Relaxed structures from a DFT study of one Au atom on free-standing monolayer 1H-MoS2 with one S vacancy in the upper face, at 4% biaxial tension

They can include metastable forms and reference structures, such as a clean host or a free molecule. Learned potentials proposed many of the starting structures, and made any amorphous part.

A slab (AuMo27S53, net moment 1 μB), relaxed in r2SCAN+rVV10:
81
Lattice="14.8468 8.5718 0 -14.8468 8.5718 0 0 0 17" pbc="T T F"
S -4.954 2.884 6.834
S -1.672 2.883 6.806
S 1.67 2.883 6.806
S 4.951 2.884 6.834
S -9.898 5.741 6.829
S -6.603 5.739 6.826
S -3.307 5.745 6.819
S -0.001 5.73 6.821
S 3.305 5.745 6.819
S 6.601 5.739 6.826
S 9.895 5.741 6.829
S -11.544 8.607 6.823
S -8.253 8.599 6.83
S -4.958 8.595 6.823
S -1.655 8.591 6.816
S 1.653 8.591 6.816
S 4.956 8.595 6.823
S 8.251 8.599 6.83
S 11.542 8.607 6.823
S -3.31 11.443 6.817
S -0.001 11.441 6.818
S 3.308 11.443 6.817
S -6.603 11.453 6.826
S 6.601 11.453 6.826
S -1.676 14.283 6.799
S 1.674 14.283 6.799
S -0.001 0.017 6.918
Mo -1.694 1.03 8.344
Mo 1.692 1.03 8.344
Mo -6.602 3.837 8.347
Mo -3.303 3.849 8.345
Mo -0.001 3.815 8.333
Mo 3.301 3.849 8.345
Mo 6.6 3.837 8.347
Mo -11.55 6.694 8.344
Mo -8.248 6.69 8.346
Mo -4.953 6.692 8.342
Mo -1.655 6.69 8.335
Mo 1.653 6.69 8.335
Mo 4.951 6.692 8.342
Mo 8.246 6.69 8.346
Mo 11.547 6.694 8.344
Mo -6.603 9.549 8.345
Mo -3.304 9.542 8.338
Mo -0.001 9.538 8.332
Mo 3.302 9.542 8.338
Mo 6.601 9.549 8.345
Mo -4.951 12.402 8.341
Mo -1.662 12.389 8.334
Mo 1.66 12.389 8.334
Mo 4.949 12.402 8.341
Mo -0.001 15.158 8.293
Mo -9.896 9.552 8.355
Mo 9.894 9.552 8.355
S -0.001 5.731 9.846
S -0.001 11.441 9.847
S -1.647 14.297 9.846
S 1.645 14.297 9.846
S -4.953 2.892 9.864
S -1.649 2.897 9.864
S 1.647 2.897 9.864
S 4.951 2.892 9.864
S -9.9 5.738 9.859
S -6.6 5.741 9.864
S 6.598 5.741 9.864
S 9.898 5.738 9.859
S -3.302 5.75 9.86
S 3.3 5.75 9.861
S -11.56 8.6 9.86
S -8.246 8.594 9.866
S -4.952 8.596 9.86
S -1.65 8.591 9.853
S 1.648 8.591 9.853
S 4.95 8.596 9.86
S 8.244 8.594 9.866
S 11.558 8.6 9.86
S -3.304 11.442 9.858
S 3.302 11.442 9.858
S -6.598 11.454 9.863
S 6.596 11.454 9.863
Au -0.001 0.014 10.201

A slab (AuMo27S53, net moment 1 μB), relaxed in r2SCAN+rVV10:
81
Lattice="14.8468 8.5718 0 -14.8468 8.5718 0 0 0 17" pbc="T T F"
Au -2.14 14.206 5.919
S -4.95 2.865 8.032
S -1.663 2.898 7.981
S 1.668 2.871 7.996
S -9.869 5.707 8.026
S -6.586 5.716 8.034
S -3.297 5.728 8.03
S 0.006 5.718 8.034
S 3.301 5.715 8.039
S 6.586 5.709 8.043
S 9.88 5.715 8.043
S -11.517 8.575 7.989
S -8.235 8.573 8.034
S -4.948 8.572 8.041
S -1.645 8.571 8.039
S 1.658 8.567 8.04
S 4.948 8.566 8.043
S 8.233 8.568 8.035
S 11.508 8.566 7.992
S -9.895 11.429 8.04
S -6.599 11.429 8.045
S -3.301 11.419 8.04
S 0.011 11.415 8.039
S 3.314 11.417 8.036
S 6.605 11.424 8.035
S 1.696 14.252 7.988
S 0.005 0.018 8.077
S -1.663 14.288 8.098
Mo -1.702 1.007 9.457
Mo -3.292 3.822 9.541
Mo 0.004 3.794 9.534
Mo -11.535 6.668 9.522
Mo -8.234 6.668 9.55
Mo -13.159 9.536 9.484
Mo -9.893 9.519 9.546
Mo 9.893 9.527 9.541
Mo -1.646 12.349 9.549
Mo 1.668 12.378 9.548
Mo 0.105 15.216 9.473
Mo -6.594 3.811 9.551
Mo 3.297 3.806 9.551
Mo 6.596 3.807 9.562
Mo -4.941 6.668 9.557
Mo -1.647 6.667 9.552
Mo 1.653 6.664 9.556
Mo 4.944 6.662 9.563
Mo 8.234 6.663 9.557
Mo 11.512 6.693 9.551
Mo -6.596 9.523 9.56
Mo -3.299 9.522 9.557
Mo 0.011 9.519 9.555
Mo 3.304 9.52 9.56
Mo 6.598 9.522 9.558
Mo -4.948 12.382 9.56
Mo 4.96 12.378 9.551
S -1.625 2.828 11.04
S 1.623 2.807 11.045
S -11.587 8.563 11.042
S 11.582 8.6 11.041
S -1.592 14.34 11.003
S -4.939 2.859 11.06
S -9.893 5.721 11.055
S -6.591 5.713 11.072
S -3.291 5.712 11.072
S 0.003 5.697 11.06
S 3.292 5.704 11.078
S 6.591 5.711 11.081
S 9.888 5.721 11.077
S -8.249 8.568 11.073
S -4.945 8.57 11.077
S -1.643 8.568 11.072
S 1.653 8.566 11.077
S 4.95 8.57 11.08
S 8.25 8.573 11.071
S -9.905 11.42 11.071
S -6.598 11.428 11.078
S -3.294 11.427 11.079
S 0.013 11.427 11.07
S 3.309 11.432 11.073
S 6.605 11.431 11.073
S 1.677 14.326 11.056

A slab (AuMo27S53, net moment 1 μB), relaxed in r2SCAN+rVV10:
81
Lattice="14.8468 8.5718 0 -14.8468 8.5718 0 0 0 17" pbc="T T F"
S -2.187 13.818 6.697
S 0.084 0.54 6.806
Au -0.868 15.631 6.795
S -1.72 3.064 7.008
S 1.715 3.075 7.028
S 11.44 8.59 6.998
S -4.977 2.876 7.146
S 9.726 5.625 7.123
S -0.008 5.821 7.134
S 0.015 11.388 7.138
S -6.589 5.713 7.219
S 6.558 5.664 7.215
S -3.34 5.778 7.178
S 3.324 5.762 7.183
S -11.516 8.519 7.198
S 8.216 8.54 7.16
S -5.019 8.557 7.244
S -1.692 8.584 7.191
S 1.661 8.582 7.174
S 4.968 8.551 7.191
S -3.411 11.288 7.181
S -9.903 11.38 7.231
S -6.667 11.371 7.239
S 3.347 11.392 7.177
S 6.629 11.392 7.192
S 5.068 14.215 7.17
S -8.297 8.572 7.259
S 1.774 14.29 7.253
Mo -1.646 1.147 8.386
Mo 1.607 1.175 8.501
Mo -3.373 15.165 8.475
Mo -3.314 3.848 8.647
Mo -0.003 3.887 8.585
Mo 9.898 9.517 8.625
Mo -1.687 12.285 8.582
Mo 3.297 3.856 8.686
Mo 8.216 6.643 8.697
Mo -4.962 6.663 8.746
Mo -1.665 6.691 8.693
Mo 1.65 6.694 8.688
Mo 4.949 6.668 8.727
Mo -3.349 9.485 8.744
Mo -0.008 9.517 8.686
Mo 3.324 9.502 8.702
Mo 6.617 9.495 8.709
Mo -5 12.34 8.708
Mo 1.678 12.296 8.686
Mo 5.004 12.338 8.718
Mo 8.266 12.36 8.711
Mo 3.469 15.075 8.727
Mo -8.231 6.635 8.751
Mo -9.974 9.484 8.754
Mo -6.65 9.501 8.786
Mo -8.284 12.349 8.763
Mo 0.853 15.78 8.883
S -1.452 14.422 9.786
S 11.707 8.558 9.963
S -1.603 2.84 10.068
S 1.582 2.91 10.139
S -4.898 14.304 10.139
S -3.286 5.701 10.221
S -0.009 5.722 10.177
S 3.281 5.734 10.228
S -12.057 8.417 10.162
S -1.647 8.568 10.231
S 1.647 8.578 10.213
S 4.964 8.565 10.239
S 8.299 8.556 10.201
S -3.292 11.438 10.206
S -0.03 11.428 10.177
S 3.32 11.38 10.219
S 6.639 11.382 10.237
S 9.94 11.391 10.183
S 4.873 2.828 10.253
S -6.577 5.676 10.261
S 6.59 5.707 10.252
S -8.332 8.54 10.284
S -4.98 8.55 10.29
S -6.622 11.422 10.28
S 1.811 14.13 10.303
S 5.05 14.199 10.289

A slab (AuMo27S53, net moment 1 μB), relaxed in r2SCAN+rVV10:
81
Lattice="14.8468 8.5718 0 -14.8468 8.5718 0 0 0 17" pbc="T T F"
Au -0.001 0.022 6.798
S -1.659 2.843 7.146
S -9.901 5.716 7.145
S -6.602 5.714 7.139
S -3.303 5.717 7.134
S -0.001 5.714 7.134
S 3.302 5.717 7.136
S 6.6 5.714 7.14
S 9.9 5.717 7.147
S -11.526 8.568 7.142
S -8.233 8.57 7.139
S -4.947 8.57 7.136
S -1.652 8.569 7.13
S 1.649 8.569 7.13
S 4.944 8.57 7.136
S 8.231 8.568 7.138
S 11.522 8.566 7.138
S -9.886 11.427 7.145
S -6.595 11.429 7.14
S -3.306 11.425 7.132
S -0.002 11.422 7.128
S 3.303 11.426 7.131
S 6.593 11.428 7.138
S 9.883 11.426 7.142
S -1.656 14.293 7.133
S 1.65 14.295 7.133
S 1.659 2.845 7.15
Mo -3.309 3.813 8.65
Mo -0.002 3.81 8.65
Mo -0.002 9.522 8.645
Mo -1.654 12.377 8.644
Mo 1.65 12.377 8.642
Mo -0.005 15.188 8.644
Mo 3.307 3.816 8.654
Mo -11.556 6.672 8.659
Mo -8.244 6.668 8.659
Mo -4.949 6.666 8.654
Mo -1.65 6.668 8.651
Mo 1.648 6.668 8.652
Mo 4.947 6.667 8.656
Mo 8.242 6.669 8.66
Mo 11.556 6.674 8.661
Mo -13.1 9.546 8.688
Mo -9.874 9.516 8.662
Mo -6.59 9.523 8.658
Mo -3.297 9.523 8.651
Mo 3.295 9.524 8.651
Mo 6.589 9.524 8.657
Mo 9.872 9.516 8.659
Mo 13.102 9.54 8.678
Mo -8.241 12.382 8.66
Mo -4.948 12.379 8.657
Mo 4.946 12.379 8.655
Mo 8.239 12.382 8.657
S -0.001 0.009 10.078
S -1.661 2.87 10.18
S 1.657 2.876 10.185
S -6.598 5.714 10.175
S -3.301 5.714 10.171
S -0.002 5.715 10.166
S 3.299 5.718 10.173
S 6.596 5.715 10.177
S 9.901 5.715 10.173
S -11.512 8.572 10.202
S -8.23 8.568 10.181
S -4.941 8.57 10.173
S -1.647 8.571 10.168
S 1.645 8.572 10.168
S 4.939 8.572 10.174
S 8.229 8.569 10.181
S 11.514 8.577 10.2
S -9.889 11.431 10.174
S -6.592 11.428 10.178
S -3.296 11.426 10.171
S -0.001 11.426 10.159
S 3.293 11.428 10.169
S 6.591 11.429 10.176
S 9.888 11.43 10.171
S -1.636 14.275 10.18
S 1.634 14.276 10.178
S 4.945 14.285 10.172

A slab (AuMo27S53, net moment 1 μB), relaxed in r2SCAN+rVV10:
81
Lattice="14.8468 8.5718 0 -14.8468 8.5718 0 0 0 17" pbc="T T F"
S -2.192 14.042 6.792
S 1.63 3.097 6.905
S 0.013 0.186 7.033
S -4.931 2.869 7.047
S -1.7 2.963 6.98
S -9.61 5.572 7.019
S 9.609 5.621 6.975
S 6.479 5.675 7.042
S -0.033 5.816 7.026
S 3.268 5.79 7.03
S 8.207 8.534 7.035
S -1.669 8.623 7.043
S 1.643 8.628 7.038
S 4.95 8.567 7.048
S 11.446 8.593 6.987
S -3.469 11.322 7.006
S 0.009 11.506 7.027
S -6.508 5.691 7.073
S -3.29 5.758 7.05
S -11.561 8.466 7.125
S -8.27 8.545 7.089
S -4.994 8.548 7.068
S -9.951 11.391 7.061
S -6.714 11.363 7.052
S 3.396 11.402 7.065
S 6.691 11.361 7.06
S 1.998 14.255 7.068
Au -0.956 15.536 8.308
Mo 11.213 6.574 8.449
Mo -1.824 12.313 8.444
Mo -1.7 1.125 8.477
Mo 1.695 1.347 8.469
Mo -0.025 3.904 8.522
Mo 3.271 3.893 8.543
Mo 9.861 9.519 8.538
Mo -0.01 9.587 8.544
Mo -5.091 12.331 8.547
Mo -6.535 3.78 8.589
Mo 6.512 3.78 8.578
Mo -3.284 3.854 8.567
Mo -11.095 6.422 8.623
Mo -8.125 6.619 8.613
Mo 8.112 6.617 8.557
Mo -4.911 6.666 8.595
Mo -1.66 6.73 8.564
Mo 1.621 6.731 8.554
Mo 4.898 6.68 8.571
Mo -9.916 9.502 8.602
Mo -6.644 9.491 8.599
Mo -3.359 9.508 8.572
Mo 3.323 9.516 8.572
Mo 6.614 9.478 8.575
Mo 5.101 12.302 8.6
Mo 1.771 12.358 8.578
Mo 1.473 16.019 8.629
S -1.938 14.213 9.948
S 11.527 8.563 9.973
S -0.051 11.53 10.007
S -4.904 2.831 10.085
S -1.625 2.894 10.066
S 4.876 2.851 10.094
S 1.599 3.012 10.098
S -6.49 5.678 10.129
S -3.261 5.742 10.104
S 6.497 5.687 10.099
S 9.71 5.657 10.073
S -0.022 5.782 10.069
S 3.25 5.769 10.086
S 8.242 8.526 10.078
S -11.718 8.552 10.08
S -8.27 8.553 10.129
S -4.968 8.564 10.116
S -1.65 8.632 10.079
S 1.623 8.626 10.075
S 4.946 8.56 10.1
S 6.7 11.34 10.118
S -6.685 11.399 10.101
S -3.391 11.415 10.052
S 3.375 11.384 10.099
S -9.599 5.556 10.208
S 1.98 14.234 10.155

A slab (AuMo27S53, net moment 1 μB), relaxed in r2SCAN+rVV10:
81
Lattice="14.8468 8.5718 0 -14.8468 8.5718 0 0 0 17" pbc="T T F"
Au -0.006 17.103 5.975
S 1.65 2.84 7.95
S -1.695 2.875 7.932
S 1.657 14.213 7.932
S -6.62 5.689 7.978
S -3.329 5.706 7.974
S -0.019 5.691 7.976
S 3.285 5.69 7.98
S 6.576 5.682 7.986
S -8.262 8.545 7.98
S -4.974 8.547 7.984
S -1.673 8.545 7.978
S 1.632 8.541 7.978
S 4.93 8.536 7.984
S 8.214 8.538 7.98
S 11.485 8.535 7.952
S -11.548 8.555 7.95
S -9.914 11.403 7.99
S -6.624 11.4 7.986
S -3.331 11.39 7.979
S -0.019 11.39 7.981
S 3.292 11.382 7.974
S 6.579 11.397 7.979
S 9.869 11.406 7.982
S -1.698 14.226 7.952
S -4.978 14.252 7.986
S 4.934 14.256 7.977
S -0.033 17.106 8.219
Mo 13.085 9.584 9.43
Mo 0.01 15.086 9.431
Mo -3.321 3.805 9.489
Mo -0.02 3.77 9.479
Mo 3.277 3.789 9.499
Mo -8.266 6.64 9.496
Mo -4.974 6.643 9.5
Mo -1.675 6.643 9.493
Mo 1.633 6.639 9.495
Mo 4.928 6.635 9.504
Mo 8.221 6.636 9.502
Mo -13.151 9.534 9.461
Mo -9.913 9.489 9.499
Mo -6.622 9.496 9.504
Mo -3.322 9.494 9.501
Mo -0.019 9.49 9.495
Mo 3.282 9.489 9.499
Mo 6.576 9.494 9.502
Mo 9.862 9.491 9.493
Mo -4.974 12.347 9.501
Mo -1.682 12.342 9.492
Mo 1.65 12.34 9.489
Mo 4.93 12.346 9.493
Mo -8.269 12.352 9.506
Mo 8.224 12.357 9.496
Mo -3.322 15.208 9.494
Mo 3.269 15.215 9.479
S -1.661 2.833 11.004
S 1.609 2.81 11.007
S -6.622 5.687 11.017
S -3.323 5.696 11.016
S -0.021 5.677 10.999
S 3.275 5.687 11.02
S 6.577 5.684 11.025
S -11.594 8.534 11.007
S -8.269 8.539 11.021
S -4.972 8.545 11.021
S -1.668 8.541 11.016
S 1.628 8.539 11.017
S 4.929 8.54 11.021
S 8.223 8.542 11.02
S 11.545 8.554 10.994
S -9.922 11.398 11.017
S -6.621 11.399 11.025
S -3.323 11.396 11.019
S -0.017 11.399 11.005
S 3.286 11.392 11.015
S 6.577 11.402 11.017
S 9.878 11.404 11.006
S -4.969 14.257 11.013
S -1.652 14.267 10.994
S 1.638 14.263 11.005
S 4.92 14.261 11
